Relaxed crystal structures

Hg2ZnO3 (P63/mmc), relaxed in r2SCAN+rVV10:
{"group": "P6_3/mmc", "cell": {"a": 3.176, "c": 17.079}, "sites": [["Hg", "4f", "1/3", "2/3", 0.6588], ["Zn", "2a", 0, 0, 0], ["O", "2c", "1/3", "2/3", 0.25], ["O", "4f", "1/3", "2/3", 0.0652]]}

Hg2ZnO3 (Cc), relaxed in r2SCAN+rVV10:
{"group": "Cc", "cell": {"a": 16.87, "b": 3.298, "c": 6.365, "beta": 99.26}, "sites": [["Zn", "4a", 0, 1.0937, 0], ["O", "4a", 0.0669, 0.9502, 0.2716], ["Hg", "4a", 0.1624, 0.2805, 0.4055], ["O", "4a", 0.255, 0.6005, 0.5677], ["Hg", "4a", 0.3422, 0.2651, 0.7514], ["O", "4a", 0.4346, 1.0831, 0.9795]]}

Hg2ZnO3 (Pc), relaxed in r2SCAN+rVV10:
{"group": "Pc", "cell": {"a": 47.402, "b": 3.374, "c": 6.53, "beta": 91.89}, "sites": [["Zn", "2a", 0, 0.506, 0], ["O", "2a", 0.0232, 0.5036, 0.254], ["Zn", "2a", 0.0451, 0.0032, 0.2596], ["O", "2a", 0.0683, 0.0003, 0.515], ["Zn", "2a", 0.0902, 0.5003, 0.5203], ["O", "2a", 0.1134, 0.5007, 0.7759], ["Zn", "2a", 0.1353, 0.0008, 0.7812], ["O", "2a", 0.1585, 0, 0.0367], ["Zn", "2a", 0.1805, 0.5001, 0.042], ["O", "2a", 0.2036, 0.5178, 0.2976], ["Zn", "2a", 0.2256, 0.0222, 0.3019], ["O", "2a", 0.2486, 0.959, 0.5549], ["Hg", "2a", 0.2815, 0.3077, 0.6401], ["O", "2a", 0.3138, 0.6336, 0.764], ["Hg", "2a", 0.3433, 0.2724, 0.9049], ["O", "2a", 0.373, 0.9215, 0.0492], ["Hg", "2a", 0.4032, 0.256, 0.1965], ["O", "2a", 0.4336, 0.5935, 0.3406], ["Hg", "2a", 0.4636, 0.2497, 0.4848], ["O", "2a", 0.4938, 0.9082, 0.6283], ["Hg", "2a", 0.5238, 0.2504, 0.773], ["O", "2a", 0.5541, 0.5914, 0.9165], ["Hg", "2a", 0.5841, 0.2493, 0.0611], ["O", "2a", 0.6143, 0.9084, 0.2046], ["Hg", "2a", 0.6444, 0.2507, 0.349], ["O", "2a", 0.6746, 0.5918, 0.4924], ["Hg", "2a", 0.7047, 0.2497, 0.6368], ["O", "2a", 0.7349, 0.9085, 0.7801], ["Hg", "2a", 0.765, 0.2502, 0.9247], ["O", "2a", 0.7953, 0.5895, 0.0687], ["Hg", "2a", 0.8252, 0.2431, 0.2125], ["O", "2a", 0.8552, 0.8912, 0.3515], ["Hg", "2a", 0.8859, 0.2172, 0.4975], ["O", "2a", 0.9164, 0.5345, 0.6482], ["Hg", "2a", 0.946, 0.2037, 0.8052], ["O", "2a", 0.978, 0.0045, 0.9954]]}

Hg2ZnO3 (Cc), relaxed in r2SCAN+rVV10:
{"group": "Cc", "cell": {"a": 3.289, "b": 19.028, "c": 5.679, "beta": 87.36}, "sites": [["Zn", "4a", 0, 0.0457, 0], ["O", "4a", -0.0221, 0.0434, 0.3451], ["O", "4a", 0.509, 0.0984, 0.9081], ["Hg", "4a", 0.3066, 0.1248, 0.463], ["O", "4a", 0.5775, 0.2175, 0.5468], ["Hg", "4a", 0.7279, 0.1972, 0.974]]}

Hg2ZnO3 (Pc), relaxed in r2SCAN+rVV10:
{"group": "Pn", "cell": {"a": 3.363, "b": 57.076, "c": 5.357, "beta": 89.48}, "sites": [["Zn", "2a", 0.001, 0.0072, 0.503], ["O", "2a", 0.0027, 0.007, 0.8754], ["Zn", "2a", 0.0014, 0.0397, 0.003], ["O", "2a", 0.0022, 0.0397, 0.3752], ["Zn", "2a", 0.5005, 0.054, 0.5024], ["O", "2a", 0.5031, 0.054, 0.8752], ["Zn", "2a", 0.5023, 0.0865, 0.0035], ["O", "2a", 0.5005, 0.0864, 0.374], ["Zn", "2a", 0, 0.101, 0.5], ["O", "2a", 0.0053, 0.1011, 0.8721], ["Zn", "2a", -0.0153, 0.1332, -0.0045], ["O", "2a", 0.9489, 0.1321, 0.3621], ["Hg", "2a", 0.3164, 0.1588, 0.458], ["O", "2a", 0.6298, 0.1894, 0.5025], ["Hg", "2a", 0.2634, 0.218, 0.4909], ["O", "2a", 0.9152, 0.2476, 0.494], ["Hg", "2a", 0.2501, 0.2774, 0.4929], ["O", "2a", 0.5905, 0.3072, 0.4907], ["Hg", "2a", 0.2543, 0.3369, 0.4909], ["O", "2a", 0.9147, 0.3668, 0.4918], ["Hg", "2a", 0.2506, 0.3966, 0.4923], ["O", "2a", 0.5901, 0.4265, 0.4919], ["Hg", "2a", 0.255, 0.4563, 0.4913], ["O", "2a", 0.9162, 0.4862, 0.4918], ["Hg", "2a", 0.251, 0.5161, 0.4923], ["O", "2a", 0.5896, 0.546, 0.4919], ["Hg", "2a", 0.2549, 0.5758, 0.4913], ["O", "2a", 0.9164, 0.6057, 0.4918], ["Hg", "2a", 0.2502, 0.6356, 0.4922], ["O", "2a", 0.588, 0.6656, 0.4917], ["Hg", "2a", 0.2542, 0.6955, 0.491], ["O", "2a", 0.9142, 0.7254, 0.4899], ["Hg", "2a", 0.2383, 0.7556, 0.4948], ["O", "2a", 0.5572, 0.7861, 0.5066], ["Hg", "2a", 0.2183, 0.8158, 0.4736], ["O", "2a", -0.0077, 0.8493, 0.4161]]}

Hg2ZnO3 (P21/c), relaxed in r2SCAN+rVV10:
{"group": "P2_1/c", "cell": {"a": 5.373, "b": 3.159, "c": 19.805, "beta": 93.54}, "sites": [["Zn", "4e", 0.7021, 0.2376, 0.0385], ["O", "4e", 0.3015, 0.2258, 0.0294], ["Hg", "4e", 0.2427, -0.0263, 0.1215], ["O", "4e", 0.2444, 0.6548, 0.2112], ["Hg", "4e", 0.2479, -0.0275, 0.3007], ["O", "4e", 0.2278, 0.1964, 0.3968]]}

Hg2ZnO3 (P21), relaxed in r2SCAN+rVV10:
{"group": "P2_1", "cell": {"a": 5.751, "b": 6.557, "c": 5.772, "beta": 117.59}, "sites": [["Hg", "2a", 0.0104, 0, 0.0053], ["Hg", "2a", 0.3596, 0.7239, 0.7957], ["Zn", "2a", 0.1911, 0.2937, 0.5602], ["O", "2a", 0.0657, 0.5947, 0.4522], ["O", "2a", 0.1999, 0.254, 0.2163], ["O", "2a", 0.4928, 0.8683, 0.1463]]}

Hg2ZnO3 (Pc), relaxed in r2SCAN+rVV10:
{"group": "Pn", "cell": {"a": 3.369, "b": 56.827, "c": 5.446, "beta": 89.52}, "sites": [["Zn", "2a", -0.0009, 0.0056, 0.4975], ["O", "2a", 0.001, 0.0061, 0.8676], ["Zn", "2a", 0.0009, 0.0415, 0.8588], ["O", "2a", -0.0018, 0.0409, 0.4895], ["Zn", "2a", 0.5, 0.053, 0.3623], ["O", "2a", 0.4991, 0.0534, -0.0117], ["Zn", "2a", 0.5, 0.0885, 0], ["O", "2a", 0.4987, 0.0879, 0.3699], ["Zn", "2a", -0.0025, 0.1014, 0.4973], ["O", "2a", 0.0028, 0.1017, 0.8651], ["Zn", "2a", 0.9881, 0.1339, 0.9957], ["O", "2a", 0.9557, 0.1328, 0.3559], ["Hg", "2a", 0.3228, 0.1593, 0.4557], ["O", "2a", 0.6326, 0.19, 0.5094], ["Hg", "2a", 0.2631, 0.2184, 0.4927], ["O", "2a", 0.9138, 0.248, 0.4942], ["Hg", "2a", 0.2511, 0.2777, 0.4933], ["O", "2a", 0.5909, 0.3075, 0.4905], ["Hg", "2a", 0.2504, 0.3372, 0.491], ["O", "2a", 0.9098, 0.367, 0.492], ["Hg", "2a", 0.2483, 0.3967, 0.4921], ["O", "2a", 0.5872, 0.4266, 0.4916], ["Hg", "2a", 0.2483, 0.4563, 0.4912], ["O", "2a", 0.9091, 0.4862, 0.4917], ["Hg", "2a", 0.2474, 0.516, 0.4921], ["O", "2a", 0.5864, 0.5459, 0.4916], ["Hg", "2a", 0.249, 0.5756, 0.4912], ["O", "2a", 0.9111, 0.6056, 0.4917], ["Hg", "2a", 0.2487, 0.6354, 0.4921], ["O", "2a", 0.5872, 0.6653, 0.4918], ["Hg", "2a", 0.2509, 0.6951, 0.4911], ["O", "2a", 0.9116, 0.725, 0.489], ["Hg", "2a", 0.2383, 0.7552, 0.4965], ["O", "2a", 0.5561, 0.7858, 0.512], ["Hg", "2a", 0.2165, 0.8154, 0.4725], ["O", "2a", 0.9935, 0.8489, 0.4124]]}

Hg2ZnO3 (Pc), relaxed in r2SCAN+rVV10:
{"group": "Pc", "cell": {"a": 31.757, "b": 3.367, "c": 6.522, "beta": 91.95}, "sites": [["Hg", "2a", 0, 0.1929, 0], ["Hg", "2a", 0.0923, 0.2275, 0.7652], ["Hg", "2a", 0.1819, 0.2442, 0.503], ["Hg", "2a", 0.2721, 0.2501, 0.2442], ["Hg", "2a", 0.3622, 0.2501, 0.9852], ["Hg", "2a", 0.4522, 0.2571, 0.726], ["Hg", "2a", 0.5429, 0.2825, 0.4704], ["Hg", "2a", 0.6328, 0.2958, 0.1923], ["Zn", "2a", 0.7137, 0.0057, 0.5243], ["Zn", "2a", 0.7811, 0.4962, 0.7868], ["Zn", "2a", 0.8487, -0.0004, 0.5482], ["Zn", "2a", 0.9163, 0.4778, 0.3105], ["O", "2a", 0.0481, 0.1334, 0.3919], ["O", "2a", 0.1368, 0.4212, 0.1359], ["O", "2a", 0.2273, 0.0938, 0.8738], ["O", "2a", 0.3173, 0.4082, 0.6154], ["O", "2a", 0.4075, 0.0892, 0.3557], ["O", "2a", 0.4972, 0.391, 0.1016], ["O", "2a", 0.5886, 0.0353, 0.8348], ["O", "2a", 0.6807, 0.4957, 0.0181], ["O", "2a", 0.7484, 0.0041, 0.2816], ["O", "2a", 0.8159, 0.5003, 0.0427], ["O", "2a", 0.8834, 0.0179, 0.8039], ["O", "2a", 0.9507, 0.4584, 0.5688]]}
